Relaxed structures: R-3m RbNdO2(10-14) on F-43m InAs(110)

3 cells of RbNdO2(10-14) on 3 of InAs(110), with [20-2-1] along [1-1-2]; the film is strained by −3.3% and −3.8% in the plane and +3.5% along its normal. The learned potential PET-MAD placed the film on the substrate, for up to three pairs of terminations. DFT then relaxed up to 6 Å on each side of the interface, with the rest of the substrate held and the rest of the film rigid, and the same atoms of each slab alone.

The interface (33 As, 33 In, 21 Nd, 42 O and 21 Rb atoms), relaxed in r2SCAN+rVV10:
150
Lattice="4.3047 6.0877 0 -8.6093 6.0877 0 0 0 56" pbc="T T F"
As -2.147 1.722 6.939
As -6.452 7.81 6.939
As -2.147 7.81 6.939
In 0.003 0.433 7.672
In -4.302 6.521 7.672
In 0.003 6.521 7.672
In -2.143 3.034 9.251
In -6.447 9.122 9.251
In -2.143 9.122 9.251
As -4.296 4.554 9.373
As 0.009 4.554 9.373
As -4.296 10.642 9.373
In 0.003 0.021 11.525
As -2.148 1.553 11.466
In -4.301 6.109 11.525
In 0.003 6.109 11.525
As -6.453 7.641 11.466
As -2.148 7.641 11.466
In -2.152 3.044 13.643
In 2.152 3.044 13.643
As -4.305 4.566 13.643
As 0 4.566 13.643
In -2.152 9.132 13.643
As -4.305 10.653 13.643
In 0 0 15.795
As -2.152 1.522 15.795
In -4.305 6.088 15.795
In 0 6.088 15.795
As -6.457 7.61 15.795
As -2.152 7.61 15.795
In -2.152 3.044 17.947
In 2.152 3.044 17.947
As -4.305 4.566 17.947
As 0 4.566 17.947
In -2.152 9.132 17.947
As -4.305 10.653 17.947
In 0 0 20.099
As -2.152 1.522 20.099
In -4.305 6.088 20.099
In 0 6.088 20.099
As -6.457 7.61 20.099
As -2.152 7.61 20.099
In -2.152 3.044 22.252
In 2.152 3.044 22.252
As -4.305 4.566 22.252
As 0 4.566 22.252
In -2.152 9.132 22.252
As -4.305 10.653 22.252
As -2.125 1.541 24.409
In -4.295 6.109 24.364
In 0.022 6.107 24.373
As -6.452 7.622 24.412
As -2.141 7.635 24.41
In -4.297 12.159 24.443
As -4.267 4.508 26.47
As 0.075 4.541 26.521
In -2.074 3.009 26.612
In -6.381 9.07 26.627
In -2.2 9.196 26.551
As -4.323 10.734 26.677
In 0.037 6.584 28.124
In -4.289 6.472 28.152
In -0.003 0.148 28.848
As -2.148 7.811 28.791
As -2.167 1.79 28.924
As -6.41 7.766 28.914
O -4.3 11.721 30.85
Rb 1.415 4.593 31.248
Rb -4.218 8.771 31.463
Nd -6.341 5.73 31.926
Rb -1.41 6.642 31.877
Nd -0.731 1.637 32.025
Nd -3.618 3.514 32.022
O -1.601 9.574 31.976
O 1.312 7.37 32.099
O -1.214 3.857 32.218
O -4.08 5.919 32.18
O -6.976 8.014 32.31
O -6.415 5.74 34.234
O -0.639 1.636 34.325
O -3.51 3.712 34.312
Nd -1.155 3.979 34.636
Nd -4.044 6.008 34.624
Nd -6.9 8.05 34.629
Rb -4.811 11.012 34.611
Rb -1.908 9.045 34.68
Rb 0.971 7.004 34.757
O 1.152 4.225 35
O -1.736 6.231 34.958
O -4.574 8.274 34.982
O -1.169 3.947 37.078
O -4.039 5.976 37.078
O -6.909 8.005 37.078
Rb -1.004 1.189 37.388
Rb -3.874 3.218 37.388
Nd 1.151 4.23 37.388
Rb -6.744 5.247 37.388
Nd -1.718 6.26 37.388
Nd -4.588 8.289 37.388
O 0.603 6.546 37.697
O -2.267 8.575 37.697
O -5.137 10.605 37.697
O 1.211 4.269 39.816
O -1.659 6.299 39.816
O -4.528 8.328 39.816
Rb -1.493 3.541 40.126
Rb -4.363 5.57 40.126
Nd 0.662 6.582 40.126
Rb -7.233 7.599 40.126
Nd -2.207 8.611 40.126
Nd -5.077 10.641 40.126
O 2.984 6.869 40.436
O 0.114 8.898 40.436
O -2.756 10.927 40.436
O 0.722 6.622 42.555
O -2.148 8.651 42.555
O -5.018 10.68 42.555
Rb 0.887 3.864 42.865
Rb -1.982 5.893 42.865
Nd 3.043 6.905 42.865
Rb -4.852 7.922 42.865
Nd 0.173 8.934 42.865
Nd -2.697 10.964 42.865
O -1.81 3.133 43.174
O -4.68 5.162 43.174
O -7.55 7.192 43.174
O 3.066 6.953 45.331
O 0.196 8.982 45.331
O -2.674 11.012 45.331
Nd -1.789 3.135 45.723
Nd -4.659 5.164 45.723
Rb 0.407 6.238 45.71
Nd -7.529 7.193 45.723
Rb -2.463 8.267 45.71
Rb -5.332 10.296 45.71
O 0.583 3.443 46.038
O -2.287 5.473 46.038
O -5.157 7.502 46.038
O -1.712 3.245 48.156
O -4.582 5.274 48.156
O -7.452 7.303 48.156
Nd 0.683 3.591 48.397
Nd -2.187 5.621 48.397
Nd -5.057 7.65 48.397
O 0.115 5.831 48.557
O -2.755 7.86 48.557
O -5.625 9.889 48.557
Rb 2.804 6.591 48.929
Rb -0.066 8.62 48.929
Rb -2.936 10.649 48.929

The strained slab of R-3m RbNdO2(10-14) alone (21 Nd, 42 O and 21 Rb atoms), relaxed in r2SCAN+rVV10:
84
Lattice="4.3047 6.0877 0 -8.6093 6.0877 0 0 0 30.72" pbc="T T F"
Rb 1.491 4.667 6.768
Rb -1.378 6.696 6.768
Rb -4.248 8.725 6.758
O 1.329 7.48 7.07
O -1.541 9.509 7.068
O -4.411 11.538 7.069
Nd -0.687 1.585 7.31
Nd -3.557 3.614 7.31
Nd -6.427 5.643 7.31
O -1.178 3.935 7.467
O -4.047 5.964 7.466
O -6.917 7.993 7.466
O -0.597 1.712 9.579
O -3.467 3.741 9.579
O -6.337 5.771 9.579
Nd -1.099 4.046 9.867
Nd -3.968 6.076 9.867
Rb 1.005 7.025 9.899
Nd -6.838 8.105 9.867
Rb -1.865 9.054 9.898
Rb -4.734 11.083 9.9
O 1.21 4.268 10.214
O -1.66 6.297 10.214
O -4.529 8.326 10.215
O -1.095 4.022 12.318
O -3.965 6.051 12.318
O -6.834 8.08 12.318
Rb -0.929 1.264 12.628
Rb -3.799 3.293 12.628
Nd 1.226 4.305 12.628
Rb -6.669 5.322 12.628
Nd -1.644 6.335 12.628
Nd -4.513 8.364 12.628
O 0.678 6.621 12.937
O -2.192 8.65 12.937
O -5.062 10.68 12.937
O 1.286 4.344 15.056
O -1.584 6.374 15.056
O -4.454 8.403 15.056
Rb -1.418 3.616 15.366
Rb -4.288 5.645 15.366
Nd 0.737 6.657 15.366
Rb -7.158 7.674 15.366
Nd -2.133 8.687 15.366
Nd -5.003 10.716 15.366
O 3.058 6.944 15.676
O 0.189 8.973 15.676
O -2.681 11.002 15.676
O 0.797 6.697 17.795
O -2.073 8.726 17.795
O -4.943 10.755 17.795
Nd -1.187 0.892 18.105
Nd -4.057 2.922 18.105
Rb 0.962 3.939 18.105
Nd -6.927 4.951 18.105
Rb -1.908 5.968 18.105
Rb -4.777 7.997 18.105
O -1.735 3.208 18.415
O -4.605 5.237 18.415
O -7.475 7.267 18.415
O -1.164 0.94 20.572
O -4.034 2.97 20.572
O -6.904 4.999 20.572
Rb 0.482 6.313 20.95
Rb -2.388 8.342 20.95
Rb -5.258 10.371 20.95
Nd -1.715 3.21 20.963
Nd -4.584 5.239 20.963
Nd -7.454 7.268 20.963
O 0.658 3.518 21.278
O -2.212 5.548 21.278
O -5.082 7.577 21.278
O -1.638 3.32 23.396
O -4.508 5.349 23.396
O -7.377 7.378 23.396
Nd 0.758 3.666 23.638
Nd -2.112 5.696 23.638
Nd -4.982 7.725 23.638
O 0.19 5.906 23.797
O -2.68 7.935 23.797
O -5.55 9.964 23.797
Rb 2.879 6.666 24.17
Rb 0.009 8.695 24.17
Rb -2.861 10.724 24.17
